Relaxed structures from a DFT study of the As vacancy at the Ga core of the 30° Shockley partial in GaAs (F-43m)

They can include metastable forms and reference structures, such as a clean host or a free molecule. Learned potentials proposed many of the starting structures, and made any amorphous part.

The defect in the dipole's cell (As287Ga288, net moment 1 μB), relaxed in r2SCAN:
575
Lattice="21.4436 -19.6645 0.9696 20.3312 19.6645 -0.8532 0 0 16.0337" pbc="T T T"
As 12.494 9.408 -0.349
Ga 28.726 10.231 -0.299
As 17.2 6.134 -0.177
Ga 26.464 6.94 -0.209
As 19.49 9.397 -0.163
As 26.431 9.391 -0.215
Ga 14.829 10.218 -0.229
Ga 21.807 10.209 -0.16
As 14.851 12.677 -0.206
Ga 24.115 13.478 -0.157
As 21.927 2.852 -0.061
Ga 17.268 3.684 -0.11
Ga 24.23 3.676 -0.094
As 24.158 6.127 -0.15
Ga 19.52 6.944 -0.147
As 21.805 12.663 -0.129
Ga 17.182 13.49 -0.136
As 17.242 15.945 -0.057
As 24.136 15.933 -0.084
Ga 19.572 16.776 -0.03
As 12.975 -0.454 0.145
As 19.755 -0.411 0.08
As 27.009 -0.34 0.142
Ga 15.224 0.415 0.061
Ga 22.063 0.399 0.067
Ga 19.884 -2.862 0.189
Ga 29.505 0.53 0.216
Ga 12.994 -2.915 0.287
Ga 26.929 -2.797 0.293
As 29.296 -6.927 0.42
Ga 10.734 -6.301 0.462
Ga 31.607 -6.028 0.533
As 10.762 -3.892 0.472
As 31.616 -3.531 0.465
As 8.395 -7.001 0.587
Ga 6.099 -2.901 0.713
Ga 33.978 -2.782 0.836
As 6.133 -0.426 0.854
Ga 3.891 0.442 0.958
As 41.194 -0.424 1.088
Ga 38.897 0.405 1.141
As 33.921 -0.335 1.195
As 4.213 2.884 1.197
Ga 6.577 3.686 1.265
As 6.634 6.144 1.371
Ga 34.453 3.711 1.469
As 34.508 6.166 1.512
As 32.157 2.902 1.631
Ga 8.98 6.929 1.563
Ga 11.327 10.256 1.628
As 11.43 2.809 1.686
As 13.691 6.13 1.729
Ga 29.91 7.012 1.651
As 29.893 9.448 1.684
As 9.581 -0.619 1.761
Ga 13.747 3.675 1.805
Ga 27.681 3.677 1.799
As 27.63 6.136 1.788
Ga 16.02 6.947 1.812
As 16.001 9.404 1.789
As 22.964 9.391 1.841
Ga 18.326 10.215 1.839
Ga 25.274 10.203 1.799
As 25.265 12.654 1.829
As 18.442 2.858 1.919
As 25.389 2.86 1.917
Ga 20.754 3.673 1.927
As 20.684 6.125 1.867
Ga 22.996 6.939 1.854
As 18.337 12.671 1.87
Ga 20.657 13.488 1.887
Ga 23.02 16.774 1.949
Ga 25.587 0.411 1.989
Ga 31.506 0.442 2.027
As 20.705 15.943 1.966
As 16.292 -0.413 2.12
As 23.273 -0.415 2.065
Ga 11.767 0.396 2.078
Ga 18.594 0.41 2.079
As 18.721 -16.794 2.188
Ga 21.032 -15.957 2.162
As 21.103 -13.5 2.243
As 21.064 -3.681 2.201
Ga 16.42 -2.866 2.221
Ga 23.381 -2.868 2.203
Ga 16.483 -12.682 2.296
Ga 23.424 -12.678 2.258
As 16.5 -10.226 2.325
As 23.457 -10.218 2.291
Ga 18.81 -9.407 2.286
Ga 25.785 -9.396 2.34
As 18.798 -6.952 2.274
As 25.797 -6.931 2.322
Ga 14.163 -6.154 2.348
Ga 21.112 -6.135 2.262
As 14.125 -3.7 2.307
As 28.148 -3.609 2.318
Ga 28.132 -6.087 2.4
Ga 9.558 -3.008 2.404
As 30.449 -10.259 2.495
Ga 11.881 -9.435 2.455
As 11.867 -6.992 2.489
Ga 30.487 -2.629 2.48
As 32.788 -6.932 2.553
Ga 7.236 -6.199 2.607
As 7.252 -3.754 2.663
Ga 7.488 0.415 2.742
Ga 35.127 -6.14 2.751
As 35.172 -3.683 2.82
Ga 37.52 -2.885 2.918
As 2.816 -0.425 2.967
Ga 0.526 0.418 3.021
As 37.673 -0.423 3.092
Ga 35.356 0.38 3.125
As 7.794 2.827 3.258
As 35.599 2.852 3.42
Ga 33.376 6.986 3.536
Ga 10.17 3.586 3.611
Ga 31.11 3.844 3.625
As 10.163 6.071 3.601
As 31.047 6.257 3.65
Ga 12.494 6.93 3.707
As 12.494 9.404 3.66
Ga 28.739 10.227 3.71
As 28.851 2.861 3.814
As 17.193 6.126 3.833
Ga 26.467 6.947 3.793
As 19.491 9.395 3.845
As 26.435 9.399 3.793
Ga 14.825 10.225 3.779
Ga 21.808 10.211 3.849
As 14.841 12.689 3.801
As 14.933 2.854 3.853
As 21.925 2.854 3.943
Ga 17.26 3.672 3.903
Ga 24.223 3.673 3.912
As 24.163 6.126 3.857
Ga 19.515 6.94 3.863
As 21.816 12.668 3.879
Ga 17.173 13.495 3.873
Ga 24.13 13.487 3.85
As 24.179 15.947 3.921
As 17.221 15.952 3.954
Ga 19.549 16.777 3.979
As 26.619 -0.46 4.074
As 19.79 -0.416 4.073
Ga 15.068 0.41 4.094
Ga 22.089 0.404 4.05
As 22.173 -16.785 4.16
Ga 17.564 -15.968 4.203
Ga 24.503 -15.954 4.177
As 17.589 -3.689 4.222
As 24.545 -3.695 4.237
Ga 19.893 -2.869 4.193
As 12.741 -0.434 4.2
As 17.629 -13.509 4.282
As 24.578 -13.499 4.265
Ga 19.94 -12.686 4.253
Ga 26.911 -12.687 4.334
As 19.964 -10.229 4.287
Ga 15.35 -9.414 4.34
Ga 22.281 -9.412 4.29
As 15.333 -6.964 4.336
As 22.271 -6.957 4.277
Ga 17.638 -6.142 4.279
Ga 24.594 -6.149 4.306
Ga 12.946 -2.883 4.3
Ga 26.877 -2.912 4.274
As 13.05 -10.242 4.423
As 26.949 -10.226 4.358
As 29.303 -6.94 4.43
Ga 28.794 0.476 4.377
Ga 29.283 -9.412 4.472
Ga 10.675 -6.139 4.481
Ga 31.64 -6.109 4.546
As 10.641 -3.659 4.496
As 31.694 -3.64 4.478
As 8.386 -6.989 4.597
Ga 32.042 0.586 4.604
Ga 6.168 -2.902 4.716
Ga 34.036 -2.855 4.847
As 6.407 -0.437 4.813
Ga 4.077 0.416 4.929
As 34.218 -0.408 5.144
As 41.098 -0.42 5.099
Ga 38.792 0.412 5.149
As 4.242 2.872 5.195
Ga 6.591 3.675 5.258
Ga 34.478 3.726 5.437
As 6.643 6.136 5.367
As 34.516 6.173 5.519
As 32.2 2.897 5.554
Ga 8.984 6.926 5.565
Ga 11.333 10.237 5.648
As 11.389 2.786 5.719
As 13.68 6.112 5.743
Ga 29.912 6.994 5.69
As 29.893 9.434 5.7
Ga 13.729 3.649 5.823
Ga 27.664 3.673 5.837
As 27.624 6.129 5.788
Ga 16.012 6.937 5.82
As 15.997 9.396 5.793
As 22.962 9.387 5.849
Ga 18.324 10.211 5.845
Ga 25.271 10.197 5.808
As 25.258 12.648 5.843
As 25.374 2.847 5.926
As 18.447 2.856 5.926
Ga 20.757 3.67 5.937
As 20.686 6.122 5.874
Ga 22.997 6.935 5.861
As 18.339 12.668 5.871
Ga 20.659 13.489 5.889
Ga 23.025 16.781 5.941
As 20.709 15.946 5.96
As 16.316 -0.42 6.068
As 23.2 -0.432 6.094
As 30.264 -0.398 6.086
Ga 18.611 0.407 6.052
Ga 25.485 0.397 6.092
As 18.694 -16.793 6.195
Ga 21.014 -15.961 6.171
As 21.049 -3.69 6.215
Ga 16.421 -2.873 6.214
Ga 23.363 -2.883 6.222
As 21.09 -13.505 6.251
Ga 16.488 -12.679 6.301
Ga 23.411 -12.682 6.267
As 16.498 -10.226 6.337
As 23.445 -10.227 6.299
Ga 18.808 -9.411 6.297
As 18.79 -6.956 6.288
As 25.772 -6.959 6.328
Ga 14.166 -6.162 6.341
Ga 21.103 -6.144 6.275
As 14.127 -3.709 6.285
As 28.07 -3.688 6.327
Ga 11.634 0.385 6.276
Ga 11.879 -9.447 6.429
Ga 25.772 -9.416 6.351
As 11.868 -7.004 6.429
Ga 28.103 -6.147 6.408
Ga 30.4 -2.859 6.375
As 30.451 -10.264 6.502
As 32.799 -6.959 6.583
Ga 7.229 -6.212 6.627
Ga 9.526 -3.006 6.622
As 7.227 -3.771 6.709
Ga 35.13 -6.144 6.775
As 35.177 -3.681 6.87
Ga 37.518 -2.874 6.942
As 2.845 -0.415 6.899
Ga 7.348 0.435 6.942
Ga 0.547 0.42 6.964
As 37.62 -0.409 7.148
Ga 35.302 0.455 7.236
As 9.518 -0.612 7.253
As 7.756 2.853 7.287
As 35.569 2.902 7.442
Ga 33.37 6.986 7.546
Ga 10.148 3.602 7.635
Ga 31.089 3.688 7.62
As 10.154 6.08 7.614
As 31.075 6.151 7.649
Ga 12.491 6.926 7.722
As 12.498 9.396 7.677
Ga 28.728 10.22 7.718
As 28.81 2.874 7.846
As 17.2 6.132 7.841
Ga 26.463 6.929 7.808
As 26.431 9.382 7.798
Ga 14.83 10.216 7.787
As 14.855 12.677 7.81
As 14.956 2.852 7.862
Ga 17.27 3.681 7.91
Ga 24.225 3.666 7.935
As 24.157 6.118 7.867
Ga 19.521 6.942 7.872
As 19.489 9.396 7.854
Ga 21.806 10.208 7.858
As 21.803 12.664 7.888
Ga 17.185 13.491 7.878
Ga 24.113 13.479 7.859
As 24.133 15.934 7.932
Ga 28.971 0.433 8.021
As 21.921 2.848 7.957
As 17.246 15.948 7.955
Ga 19.574 16.78 7.984
As 19.74 -0.418 8.097
As 26.687 -0.427 8.083
Ga 15.23 0.413 8.082
Ga 22.042 0.397 8.09
As 22.178 -16.786 8.156
Ga 17.555 -15.964 8.218
Ga 24.51 -15.959 8.173
As 17.57 -3.686 8.233
As 24.543 -3.694 8.249
Ga 19.877 -2.87 8.207
As 12.979 -0.456 8.165
As 17.626 -13.506 8.293
As 24.58 -13.504 8.264
Ga 19.939 -12.687 8.264
Ga 26.915 -12.7 8.336
As 19.964 -10.23 8.297
Ga 22.281 -9.414 8.301
As 15.316 -6.961 8.348
As 22.272 -6.959 8.286
Ga 17.624 -6.141 8.291
Ga 24.593 -6.149 8.317
Ga 12.995 -2.917 8.305
Ga 26.862 -2.878 8.291
As 13.028 -10.227 8.433
As 26.948 -10.237 8.365
Ga 15.337 -9.415 8.351
As 29.294 -6.95 8.441
Ga 29.283 -9.422 8.481
Ga 10.734 -6.305 8.48
Ga 31.625 -6.087 8.541
As 10.762 -3.895 8.489
As 31.643 -3.606 8.459
As 8.396 -7.01 8.603
Ga 6.097 -2.899 8.729
Ga 34.001 -2.81 8.871
As 6.128 -0.425 8.868
Ga 3.884 0.442 8.97
As 41.184 -0.419 9.086
Ga 38.885 0.414 9.127
As 4.21 2.883 9.213
As 34.141 -0.364 9.251
Ga 6.574 3.685 9.282
As 6.632 6.142 9.389
Ga 34.478 3.747 9.494
As 34.523 6.189 9.534
Ga 8.979 6.926 9.582
As 11.43 2.809 9.704
As 32.182 2.99 9.66
Ga 29.919 6.982 9.666
As 29.898 9.426 9.694
Ga 11.328 10.248 9.651
As 9.58 -0.619 9.779
Ga 13.748 3.673 9.825
As 13.692 6.128 9.752
As 27.628 6.135 9.804
Ga 16.021 6.946 9.829
As 16.001 9.403 9.806
Ga 25.274 10.2 9.812
As 25.264 12.653 9.842
As 18.447 2.855 9.94
As 25.391 2.851 9.943
Ga 27.683 3.681 9.876
As 20.687 6.121 9.885
Ga 23 6.933 9.876
As 22.965 9.387 9.857
Ga 18.326 10.216 9.856
As 18.337 12.673 9.887
Ga 20.656 13.491 9.903
As 30.047 -0.417 10.045
Ga 20.76 3.668 9.954
As 20.703 15.947 9.982
Ga 23.019 16.776 9.965
As 16.302 -0.414 10.144
As 23.234 -0.424 10.099
Ga 11.768 0.395 10.095
Ga 18.607 0.408 10.111
Ga 25.53 0.4 10.085
As 18.709 -16.79 10.198
Ga 21.025 -15.961 10.174
As 21.053 -3.686 10.222
Ga 16.422 -2.867 10.241
Ga 23.367 -2.876 10.235
As 21.097 -13.505 10.257
Ga 16.494 -12.67 10.314
Ga 23.418 -12.687 10.274
As 16.502 -10.219 10.343
As 23.447 -10.231 10.308
Ga 18.811 -9.406 10.304
As 18.794 -6.953 10.292
As 25.768 -6.962 10.338
Ga 21.106 -6.139 10.282
As 14.127 -3.703 10.324
As 28.056 -3.687 10.335
Ga 25.772 -9.418 10.357
Ga 14.163 -6.157 10.365
Ga 28.094 -6.143 10.416
Ga 9.558 -3.009 10.42
Ga 30.377 -2.836 10.383
Ga 32.18 0.66 10.394
As 30.448 -10.263 10.515
Ga 11.881 -9.442 10.471
As 11.867 -6.998 10.505
As 32.793 -6.942 10.579
Ga 7.235 -6.2 10.621
As 7.251 -3.755 10.678
Ga 35.135 -6.152 10.773
Ga 7.484 0.415 10.758
As 35.187 -3.696 10.851
Ga 37.54 -2.891 10.94
As 2.807 -0.422 10.979
Ga 0.515 0.42 11.032
As 37.781 -0.438 11.132
Ga 35.506 0.374 11.207
As 7.793 2.827 11.275
As 35.607 2.859 11.448
Ga 10.169 3.586 11.629
As 10.163 6.072 11.62
Ga 33.384 6.993 11.562
Ga 31.094 3.848 11.689
As 31.057 6.263 11.679
Ga 12.492 6.933 11.729
As 12.492 9.409 11.685
Ga 28.742 10.226 11.718
As 17.195 6.126 11.85
Ga 26.471 6.953 11.815
As 26.437 9.403 11.806
Ga 14.826 10.222 11.798
As 14.843 12.684 11.825
As 14.935 2.853 11.872
As 28.853 2.867 11.86
Ga 17.262 3.672 11.922
Ga 24.239 3.665 11.948
As 24.17 6.121 11.878
Ga 19.517 6.94 11.881
As 19.492 9.395 11.861
Ga 21.81 10.212 11.864
As 21.816 12.669 11.894
Ga 17.174 13.491 11.895
Ga 24.13 13.487 11.865
As 24.178 15.947 11.937
As 21.937 2.852 11.97
As 17.226 15.946 11.981
Ga 19.553 16.776 12.001
As 19.812 -0.412 12.113
As 26.661 -0.422 12.13
Ga 15.07 0.41 12.113
Ga 22.122 0.403 12.118
Ga 28.939 0.394 12.078
As 22.168 -16.783 12.175
Ga 17.567 -15.963 12.226
Ga 24.5 -15.954 12.193
As 17.594 -3.685 12.243
Ga 19.899 -2.865 12.221
As 12.742 -0.434 12.217
As 17.637 -13.504 12.301
As 24.577 -13.499 12.283
Ga 19.946 -12.683 12.272
As 19.967 -10.225 12.305
Ga 22.283 -9.409 12.309
As 22.273 -6.954 12.296
Ga 17.642 -6.137 12.3
Ga 24.593 -6.142 12.327
As 24.547 -3.689 12.261
Ga 12.947 -2.883 12.316
Ga 26.868 -2.868 12.312
Ga 26.91 -12.686 12.352
As 13.055 -10.236 12.443
As 26.949 -10.224 12.376
Ga 15.355 -9.408 12.361
As 15.337 -6.959 12.355
As 29.3 -6.934 12.447
Ga 29.283 -9.407 12.491
Ga 10.676 -6.139 12.495
Ga 31.629 -6.067 12.543
As 10.642 -3.659 12.512
As 31.658 -3.586 12.454
As 8.388 -6.99 12.608
Ga 6.166 -2.901 12.731
As 6.401 -0.436 12.828
Ga 34.039 -2.849 12.861
Ga 4.071 0.417 12.945
Ga 32.27 0.644 12.876
As 41.126 -0.423 13.134
As 34.397 -0.437 13.236
Ga 38.833 0.414 13.204
As 4.24 2.874 13.211
Ga 6.591 3.677 13.275
As 6.643 6.139 13.385
Ga 34.504 3.752 13.48
As 34.539 6.196 13.544
As 32.225 2.984 13.645
Ga 8.984 6.932 13.583
As 11.388 2.786 13.735
Ga 29.907 7.022 13.703
As 29.895 9.456 13.716
Ga 11.323 10.269 13.661
Ga 13.728 3.65 13.839
Ga 27.693 3.696 13.845
As 13.68 6.113 13.76
As 27.627 6.151 13.811
Ga 16.012 6.937 13.837
As 15.998 9.396 13.811
Ga 25.273 10.199 13.824
As 18.449 2.858 13.944
As 20.688 6.125 13.891
Ga 23 6.937 13.877
As 22.964 9.389 13.864
Ga 18.325 10.21 13.862
As 25.259 12.649 13.858
As 18.34 12.666 13.891
Ga 20.66 13.487 13.907
As 30.301 -0.318 14.035
As 25.409 2.854 13.959
Ga 20.761 3.672 13.957
As 20.711 15.943 13.981
Ga 23.027 16.78 13.959
As 16.319 -0.418 14.087
Ga 18.614 0.409 14.075
As 18.701 -16.788 14.219
Ga 21.019 -15.957 14.192
As 21.071 -3.674 14.238
Ga 16.423 -2.87 14.233
As 23.306 -0.404 14.155
Ga 25.644 0.407 14.188
As 21.096 -13.5 14.27
Ga 16.506 -12.662 14.321
Ga 23.416 -12.675 14.286
As 23.452 -10.217 14.317
Ga 18.819 -9.398 14.316
As 18.803 -6.944 14.308
As 25.786 -6.94 14.345
Ga 21.117 -6.128 14.296
As 14.128 -3.704 14.302
As 28.097 -3.643 14.344
Ga 23.389 -2.857 14.254
Ga 11.631 0.385 14.291
As 16.511 -10.211 14.357
Ga 11.883 -9.436 14.446
Ga 25.779 -9.4 14.368
As 11.871 -6.995 14.446
Ga 14.169 -6.156 14.359
Ga 28.112 -6.104 14.421
Ga 30.423 -2.757 14.381
As 30.449 -10.255 14.521
As 32.78 -6.914 14.597
Ga 7.23 -6.212 14.64
Ga 9.526 -3.006 14.637
As 7.226 -3.771 14.724
Ga 35.125 -6.142 14.795
As 35.166 -3.687 14.889
As 2.853 -0.417 14.923
Ga 37.514 -2.878 14.964
Ga 0.559 0.42 14.998
Ga 7.345 0.435 14.958
As 37.66 -0.417 15.206
As 9.516 -0.612 15.268
Ga 35.339 0.42 15.335
As 7.755 2.854 15.302
As 35.588 2.882 15.472
As 10.154 6.083 15.629
Ga 33.386 7.015 15.565
Ga 10.147 3.604 15.65
Ga 31.097 3.797 15.69
As 31.083 6.23 15.673
Ga 12.489 6.935 15.733
As 28.853 2.9 15.84
As 14.954 2.853 15.877
As 22.183 -16.784 16.176
Ga 17.564 -15.964 16.247
Ga 24.513 -15.955 16.192
As 17.634 -13.504 16.314
As 24.583 -13.499 16.282
Ga 19.945 -12.679 16.284
As 19.975 -10.22 16.315
Ga 22.293 -9.397 16.319
As 22.296 -6.938 16.304
Ga 17.631 -6.132 16.308
Ga 24.621 -6.112 16.336
As 17.577 -3.679 16.251
As 24.601 -3.651 16.268
Ga 26.918 -12.692 16.354
As 26.952 -10.226 16.382
Ga 15.347 -9.401 16.369
As 15.323 -6.95 16.365
As 13.039 -10.204 16.451
Ga 29.284 -9.404 16.499
